Relaxed structures from a DFT study of the Ga vacancy at the Ga core of the 30° Shockley partial in GaAs (F-43m)

They can include metastable forms and reference structures, such as a clean host or a free molecule. Learned potentials proposed many of the starting structures, and made any amorphous part.

The defect in the perfect supercell (As288Ga287, charge -1), relaxed in r2SCAN:
575
Lattice="20.8284 -19.6372 0 20.8284 19.6372 0 0 0 16.0337" pbc="T T T"
Ga 20.822 -19.634 0.007
As 20.827 -17.178 0.005
Ga 23.14 -16.359 0.003
As 16.198 -13.905 0.006
As 23.143 -13.904 0.001
Ga 18.513 -13.087 0.004
As 11.568 -10.634 0.005
As 18.513 -10.632 0.002
Ga 13.883 -9.815 0.004
Ga 20.829 -9.814 0
As 13.884 -7.359 0.003
As 20.832 -7.359 0
Ga 9.252 -6.542 0.005
Ga 16.199 -6.541 0.002
As 9.254 -4.087 0.004
As 16.199 -4.086 0.001
As 23.148 -4.088 -0.001
As 37.026 -4.086 0.006
Ga 4.621 -3.27 0.005
Ga 11.568 -3.267 0.002
Ga 18.515 -3.267 0
As 4.625 -0.815 0.004
As 11.569 -0.812 0.001
As 18.514 -0.812 0
As 25.462 -0.819 0.002
As 32.408 -0.828 0.008
As 39.341 -0.814 0.009
Ga 6.939 0.006 0.002
Ga 13.883 0.009 0
Ga 20.83 0.005 0.001
Ga 27.781 -0.007 0.001
Ga 34.713 0.001 0.007
As 6.942 2.461 0
As 20.826 2.46 0.001
As 27.773 2.452 0.005
As 34.714 2.46 0.01
Ga 16.195 3.288 -0.002
Ga 23.142 3.276 0.003
Ga 30.088 3.268 0.007
Ga 37.027 3.276 0.007
As 23.139 5.731 0.004
As 30.084 5.726 0.006
Ga 25.453 6.547 0.005
Ga 32.398 6.547 0.006
Ga 18.505 6.56 0.001
As 18.499 9.012 0
As 25.451 9.003 0.006
Ga 20.813 9.826 0.005
Ga 27.766 9.82 0.006
As 20.814 12.28 0.005
As 27.766 12.276 0.006
Ga 16.119 13.089 0.02
Ga 23.129 13.094 0.006
As 23.136 15.549 0.007
Ga 18.499 16.366 0.012
Ga 33.599 -6.55 1.947
Ga 19.668 -16.361 2.009
As 19.67 -13.905 2.008
As 26.615 -13.903 2.003
Ga 15.041 -13.088 2.01
Ga 21.985 -13.086 2.005
As 15.041 -10.633 2.008
As 21.987 -10.631 2.004
As 28.935 -10.626 1.995
Ga 10.41 -9.816 2.01
Ga 17.356 -9.814 2.007
Ga 24.305 -9.813 2
Ga 31.253 -9.797 1.982
As 10.411 -7.361 2.009
As 17.357 -7.359 2.006
As 24.319 -7.359 1.995
As 31.263 -7.347 1.979
Ga 12.725 -6.541 2.007
Ga 19.674 -6.541 2.004
Ga 26.647 -6.547 1.981
As 5.781 -4.088 2.009
As 12.726 -4.086 2.006
As 19.673 -4.086 2.004
As 26.629 -4.092 1.999
As 33.552 -4.087 2.01
Ga 8.095 -3.268 2.008
Ga 15.042 -3.266 2.005
Ga 21.991 -3.27 2.003
Ga 28.954 -3.288 1.987
Ga 35.864 -3.278 2.006
As 1.154 -0.815 2.011
As 8.098 -0.813 2.006
As 15.041 -0.812 2.004
As 21.988 -0.815 2.005
As 28.936 -0.827 2.005
As 35.87 -0.817 2.013
Ga 3.467 0.004 2.009
Ga 10.412 0.009 2.005
Ga 17.356 0.009 2.004
Ga 24.305 0 2.005
Ga 31.251 -0.01 2.007
Ga 38.18 0.001 2.011
As 3.47 2.459 2.007
As 10.413 2.463 2.002
As 17.354 2.464 2.002
As 24.3 2.456 2.007
As 31.244 2.451 2.011
As 38.184 2.458 2.011
Ga 5.784 3.28 2.005
Ga 12.726 3.289 2
Ga 19.669 3.281 2.005
Ga 26.616 3.271 2.008
Ga 33.556 3.273 2.012
As 12.724 5.744 1.995
As 19.665 5.735 2.005
As 26.612 5.728 2.01
As 33.555 5.73 2.011
Ga 28.926 6.545 2.011
Ga 8.101 6.559 1.998
Ga 15.03 6.583 1.989
Ga 21.98 6.551 2.008
As 15.019 9.043 1.972
As 21.977 9.006 2.008
As 28.925 9.002 2.01
Ga 17.338 9.835 2.004
Ga 24.292 9.822 2.01
As 17.343 12.285 2.011
As 24.292 12.277 2.01
Ga 19.655 13.097 2.01
Ga 26.606 13.094 2.01
As 19.668 15.552 2.013
Ga 21.978 16.367 2.012
As 20.826 -17.18 4.013
Ga 23.139 -16.361 4.011
As 16.198 -13.906 4.014
As 23.142 -13.906 4.01
Ga 18.512 -13.088 4.012
Ga 25.457 -13.086 4.007
As 11.569 -10.634 4.014
As 18.514 -10.632 4.01
As 25.459 -10.632 4.005
Ga 13.883 -9.815 4.013
Ga 20.83 -9.814 4.008
Ga 27.778 -9.814 3.999
As 13.884 -7.359 4.011
As 20.835 -7.359 4.005
As 27.781 -7.36 3.998
Ga 9.251 -6.542 4.014
Ga 16.2 -6.541 4.01
Ga 23.155 -6.543 4
Ga 30.102 -6.547 3.983
As 9.254 -4.087 4.012
As 16.2 -4.085 4.009
As 23.15 -4.088 4.006
As 30.092 -4.091 4.008
As 37.023 -4.087 4.019
Ga 4.623 -3.27 4.014
Ga 11.568 -3.267 4.01
Ga 18.516 -3.267 4.008
Ga 25.469 -3.276 4.004
Ga 32.41 -3.276 4.012
As 4.625 -0.815 4.013
As 11.569 -0.812 4.009
As 18.514 -0.812 4.008
As 25.462 -0.82 4.009
As 32.401 -0.818 4.019
As 39.339 -0.816 4.016
Ga 6.939 0.006 4.011
Ga 13.883 0.009 4.007
Ga 20.831 0.004 4.009
Ga 27.78 -0.007 4.008
Ga 34.714 -0.002 4.016
Ga 41.651 0.002 4.015
As 6.941 2.46 4.009
As 13.882 2.464 4.005
As 20.827 2.46 4.01
As 27.773 2.451 4.013
As 34.713 2.456 4.017
Ga 9.255 3.283 4.007
Ga 16.195 3.29 4.002
Ga 23.143 3.275 4.012
Ga 30.087 3.269 4.016
Ga 37.026 3.275 4.015
As 9.256 5.735 4.004
As 16.19 5.746 3.997
As 23.139 5.731 4.013
As 30.084 5.727 4.015
Ga 25.454 6.547 4.014
Ga 32.398 6.547 4.015
Ga 11.571 6.561 4.002
Ga 18.506 6.555 4.009
As 11.568 9.011 3.996
As 18.503 9.009 4.008
As 25.451 9.002 4.015
Ga 13.883 9.835 3.996
Ga 20.818 9.825 4.012
Ga 27.766 9.819 4.015
As 13.882 12.285 4.005
As 20.819 12.279 4.016
As 27.765 12.275 4.015
Ga 16.192 13.095 4.019
Ga 23.133 13.094 4.016
As 23.138 15.549 4.016
Ga 18.506 16.364 4.018
Ga 19.667 -16.363 6.018
As 19.669 -13.907 6.016
As 26.613 -13.905 6.012
Ga 15.04 -13.089 6.018
Ga 21.983 -13.088 6.014
As 15.041 -10.633 6.016
As 21.985 -10.633 6.012
As 28.928 -10.631 6.008
Ga 10.411 -9.816 6.018
Ga 17.356 -9.814 6.015
Ga 24.302 -9.816 6.01
As 10.411 -7.361 6.017
As 17.359 -7.359 6.013
As 24.304 -7.361 6.008
As 31.24 -7.359 6.002
Ga 12.726 -6.541 6.016
Ga 19.676 -6.541 6.011
Ga 26.622 -6.546 6.005
Ga 33.554 -6.543 6.014
As 5.781 -4.089 6.019
As 12.727 -4.086 6.014
As 19.675 -4.086 6.012
As 26.62 -4.091 6.013
As 33.553 -4.088 6.028
Ga 8.095 -3.269 6.017
Ga 15.042 -3.266 6.013
Ga 21.993 -3.271 6.012
Ga 28.939 -3.279 6.015
Ga 35.868 -3.277 6.026
As 1.152 -0.816 6.019
As 8.097 -0.815 6.015
As 15.041 -0.812 6.011
As 21.988 -0.816 6.013
As 28.932 -0.821 6.018
As 35.867 -0.819 6.023
Ga 3.466 0.003 6.017
Ga 10.411 0.007 6.013
Ga 17.355 0.01 6.011
Ga 24.306 -0.002 6.015
Ga 31.247 -0.005 6.025
Ga 38.18 -0.001 6.021
As 3.468 2.457 6.016
As 10.412 2.46 6.012
As 17.352 2.465 6.009
As 24.3 2.455 6.016
As 31.243 2.452 6.022
As 38.182 2.456 6.02
Ga 5.783 3.278 6.013
Ga 12.726 3.283 6.01
Ga 19.668 3.28 6.014
Ga 26.617 3.269 6.018
Ga 33.557 3.272 6.021
As 12.724 5.735 6.008
As 19.665 5.735 6.015
As 26.612 5.726 6.019
As 33.555 5.729 6.02
Ga 28.927 6.542 6.021
Ga 8.1 6.553 6.01
Ga 15.038 6.556 6.008
Ga 21.98 6.55 6.017
As 15.035 9.008 6.005
As 21.977 9.005 6.018
As 28.925 9 6.02
Ga 10.418 9.825 6.005
Ga 17.348 9.826 6.016
Ga 24.292 9.821 6.019
As 17.349 12.279 6.028
As 24.289 12.276 6.023
Ga 19.661 13.094 6.024
Ga 26.605 13.093 6.02
As 19.665 15.549 6.023
Ga 21.977 16.365 6.021
As 20.824 -17.182 8.022
Ga 23.137 -16.363 8.02
As 16.197 -13.908 8.022
As 23.14 -13.908 8.018
Ga 18.511 -13.089 8.02
Ga 25.455 -13.088 8.016
As 11.569 -10.635 8.023
As 18.512 -10.633 8.019
As 25.456 -10.634 8.014
Ga 13.883 -9.815 8.021
Ga 20.828 -9.815 8.017
Ga 27.773 -9.817 8.015
As 13.885 -7.36 8.02
As 20.831 -7.36 8.016
As 27.772 -7.363 8.011
Ga 30.092 -6.552 8.017
Ga 9.252 -6.543 8.022
Ga 16.2 -6.541 8.018
Ga 23.149 -6.544 8.015
As 9.254 -4.088 8.021
As 16.2 -4.085 8.017
As 23.149 -4.089 8.018
As 30.089 -4.095 8.023
As 37.018 -4.09 8.034
Ga 4.62 -3.272 8.023
Ga 11.568 -3.268 8.019
Ga 18.516 -3.267 8.016
Ga 25.468 -3.276 8.022
Ga 32.407 -3.285 8.045
As 4.624 -0.817 8.021
As 11.569 -0.814 8.017
As 18.513 -0.811 8.016
As 25.462 -0.82 8.021
As 32.4 -0.826 8.031
As 39.336 -0.819 8.027
Ga 6.938 0.004 8.019
Ga 13.883 0.007 8.016
Ga 20.83 0.004 8.018
Ga 27.78 -0.008 8.026
Ga 34.713 -0.006 8.032
Ga 41.648 -0.001 8.024
As 27.773 2.45 8.024
As 6.939 2.458 8.018
As 13.883 2.46 8.015
As 20.826 2.459 8.018
As 34.712 2.453 8.026
Ga 9.254 3.28 8.016
Ga 16.196 3.283 8.016
Ga 23.142 3.275 8.02
Ga 30.089 3.263 8.03
Ga 37.024 3.272 8.024
As 9.254 5.732 8.015
As 16.192 5.736 8.016
As 23.139 5.73 8.021
As 30.085 5.723 8.026
Ga 25.454 6.546 8.022
Ga 32.398 6.546 8.024
Ga 11.569 6.555 8.013
Ga 18.506 6.555 8.021
As 11.566 9.006 8.012
As 18.503 9.009 8.024
As 25.452 9.002 8.023
Ga 13.88 9.827 8.013
Ga 20.817 9.824 8.024
Ga 27.766 9.819 8.023
As 13.874 12.275 8.025
As 20.809 12.278 8.034
As 27.766 12.275 8.023
Ga 16.184 13.091 8.037
Ga 23.126 13.093 8.029
As 23.134 15.548 8.026
Ga 18.502 16.361 8.029
Ga 19.665 -16.364 10.027
As 19.668 -13.908 10.024
As 26.611 -13.908 10.02
Ga 15.04 -13.091 10.027
Ga 21.982 -13.089 10.023
As 15.04 -10.634 10.025
As 21.983 -10.634 10.021
As 28.927 -10.634 10.018
Ga 10.411 -9.816 10.026
Ga 17.355 -9.815 10.023
Ga 24.3 -9.816 10.019
Ga 31.246 -9.808 10.025
As 10.411 -7.361 10.025
As 17.357 -7.359 10.022
As 24.305 -7.362 10.02
As 31.234 -7.359 10.02
Ga 12.726 -6.541 10.024
Ga 19.674 -6.541 10.021
Ga 26.627 -6.548 10.023
As 5.78 -4.089 10.027
As 12.727 -4.086 10.023
As 19.673 -4.086 10.021
As 26.626 -4.093 10.025
Ga 8.095 -3.27 10.025
Ga 15.042 -3.267 10.022
Ga 21.991 -3.271 10.022
Ga 28.951 -3.29 10.043
Ga 35.856 -3.289 10.049
As 1.15 -0.819 10.028
As 8.096 -0.815 10.024
As 15.041 -0.812 10.021
As 21.987 -0.815 10.022
As 28.935 -0.83 10.031
As 35.865 -0.826 10.036
Ga 3.463 0 10.026
Ga 10.41 0.006 10.021
Ga 17.356 0.008 10.021
Ga 24.305 -0.001 10.025
Ga 31.255 -0.027 10.049
Ga 38.175 -0.005 10.033
As 31.246 2.439 10.036
As 3.467 2.455 10.024
As 10.411 2.458 10.02
As 17.353 2.463 10.021
As 24.299 2.455 10.025
As 38.181 2.453 10.028
Ga 5.781 3.276 10.022
Ga 12.725 3.281 10.019
Ga 19.668 3.28 10.023
Ga 26.615 3.271 10.028
Ga 33.556 3.268 10.031
As 12.723 5.732 10.018
As 19.665 5.734 10.025
As 26.612 5.727 10.027
As 33.554 5.727 10.028
Ga 28.926 6.545 10.028
Ga 8.097 6.553 10.02
Ga 15.033 6.561 10.022
Ga 21.98 6.55 10.025
As 15.027 9.012 10.022
As 21.977 9.005 10.028
As 28.925 9.001 10.027
Ga 17.336 9.832 10.029
Ga 24.292 9.82 10.027
As 24.291 12.275 10.03
Ga 19.634 13.092 10.043
Ga 26.606 13.093 10.027
As 19.657 15.547 10.036
Ga 21.971 16.362 10.031
Ga 33.569 -6.578 10.078
As 33.548 -4.111 10.05
As 17.311 12.283 10.059
As 20.823 -17.183 12.031
Ga 23.136 -16.364 12.028
As 16.197 -13.909 12.031
As 23.138 -13.909 12.027
Ga 18.511 -13.089 12.029
Ga 25.454 -13.09 12.025
As 11.569 -10.634 12.031
As 18.512 -10.633 12.028
As 25.453 -10.637 12.022
Ga 13.883 -9.815 12.029
Ga 20.828 -9.815 12.026
Ga 27.769 -9.816 12.025
As 13.884 -7.36 12.028
As 20.831 -7.36 12.025
As 27.783 -7.367 12.023
Ga 9.252 -6.542 12.03
Ga 16.199 -6.541 12.027
Ga 23.15 -6.544 12.025
As 9.254 -4.087 12.029
As 16.199 -4.086 12.026
As 23.148 -4.089 12.026
As 30.109 -4.122 12.037
Ga 4.62 -3.272 12.031
Ga 11.568 -3.267 12.027
Ga 18.515 -3.267 12.026
Ga 25.469 -3.277 12.03
As 4.623 -0.817 12.03
As 11.569 -0.813 12.026
As 18.513 -0.812 12.025
As 25.462 -0.82 12.028
As 39.333 -0.823 12.036
Ga 6.937 0.003 12.028
Ga 13.883 0.009 12.025
Ga 20.83 0.004 12.026
Ga 27.78 -0.007 12.034
Ga 34.708 -0.012 12.044
Ga 41.645 -0.003 12.033
As 34.711 2.45 12.035
As 6.939 2.457 12.026
As 13.882 2.463 12.024
As 20.826 2.459 12.027
As 27.772 2.451 12.031
Ga 9.252 3.279 12.024
Ga 16.195 3.287 12.025
Ga 23.142 3.276 12.029
Ga 30.088 3.268 12.034
Ga 37.024 3.271 12.033
As 9.253 5.729 12.022
As 16.19 5.74 12.027
As 23.138 5.731 12.03
As 30.084 5.726 12.032
Ga 25.453 6.547 12.031
Ga 32.398 6.546 12.032
Ga 11.565 6.561 12.02
Ga 18.504 6.559 12.028
As 11.564 9.003 12.027
As 18.499 9.011 12.032
As 25.451 9.002 12.032
Ga 20.813 9.824 12.031
Ga 27.766 9.82 12.031
Ga 13.859 9.89 12.016
As 20.812 12.278 12.037
As 27.766 12.275 12.031
Ga 23.127 13.093 12.033
As 23.135 15.547 12.033
Ga 18.485 16.355 12.04
Ga 30.129 -6.593 12.089
As 37.002 -4.093 12.06
Ga 32.453 -3.355 12.126
As 32.41 -0.865 12.052
Ga 16.081 13.084 12.073
As 13.747 12.319 12.166
Ga 19.667 -16.363 14.035
As 19.669 -13.906 14.033
As 26.613 -13.906 14.028
Ga 15.04 -13.089 14.035
Ga 21.984 -13.088 14.031
As 15.041 -10.633 14.033
As 21.985 -10.633 14.03
As 28.932 -10.63 14.02
Ga 10.411 -9.816 14.035
Ga 17.356 -9.815 14.032
Ga 24.302 -9.815 14.028
Ga 31.231 -9.727 14.008
As 10.411 -7.361 14.034
As 17.357 -7.359 14.031
As 24.308 -7.361 14.028
As 31.481 -7.311 13.981
Ga 26.632 -6.551 14.027
Ga 12.726 -6.541 14.033
Ga 19.674 -6.541 14.029
As 5.781 -4.089 14.035
As 12.726 -4.086 14.031
As 19.673 -4.086 14.03
As 26.628 -4.094 14.03
Ga 8.095 -3.269 14.033
Ga 15.042 -3.266 14.03
Ga 21.99 -3.271 14.03
Ga 28.956 -3.291 14.032
As 1.151 -0.817 14.036
As 8.097 -0.814 14.032
As 15.041 -0.812 14.029
As 21.987 -0.815 14.031
As 28.937 -0.828 14.034
As 35.869 -0.822 14.044
Ga 3.464 0.002 14.034
Ga 10.411 0.008 14.03
Ga 17.356 0.009 14.03
Ga 24.305 0 14.032
Ga 31.255 -0.013 14.038
Ga 38.176 -0.004 14.04
As 31.244 2.448 14.037
As 3.468 2.457 14.033
As 10.412 2.462 14.028
As 17.353 2.464 14.029
As 24.3 2.456 14.033
As 38.183 2.456 14.037
Ga 5.782 3.278 14.03
Ga 12.725 3.288 14.028
Ga 19.668 3.282 14.031
Ga 26.616 3.271 14.034
Ga 33.556 3.271 14.037
As 12.723 5.739 14.024
As 19.664 5.736 14.031
As 26.612 5.728 14.035
As 33.555 5.729 14.036
Ga 28.926 6.545 14.036
Ga 8.1 6.559 14.025
Ga 15.03 6.578 14.028
Ga 21.979 6.551 14.033
As 15.016 9.028 14.019
As 21.976 9.006 14.035
As 28.925 9.001 14.035
Ga 17.327 9.841 14.032
Ga 24.291 9.821 14.035
As 17.323 12.291 14.049
As 24.291 12.276 14.036
Ga 19.637 13.094 14.038
Ga 26.606 13.094 14.035
As 19.66 15.549 14.041
Ga 21.972 16.364 14.037
As 33.589 -4.319 14.08
Ga 35.789 -3.29 14.058
Ga 30.186 -6.569 15.934
As 13.793 12.396 15.884
Ga 25.458 -13.084 16.032
As 25.462 -10.63 16.03
Ga 27.781 -9.807 16.02
As 27.823 -7.356 16.011
Ga 23.15 -6.543 16.031
As 30.123 -4.103 16.026
Ga 25.469 -3.276 16.03
Ga 32.459 -3.298 15.979
As 13.883 2.464 16.031
Ga 9.256 3.287 16.032
As 9.259 5.739 16.029
As 16.191 5.743 16.028
Ga 11.571 6.58 16.024
As 11.566 9.03 16.004
Ga 13.855 9.94 15.995
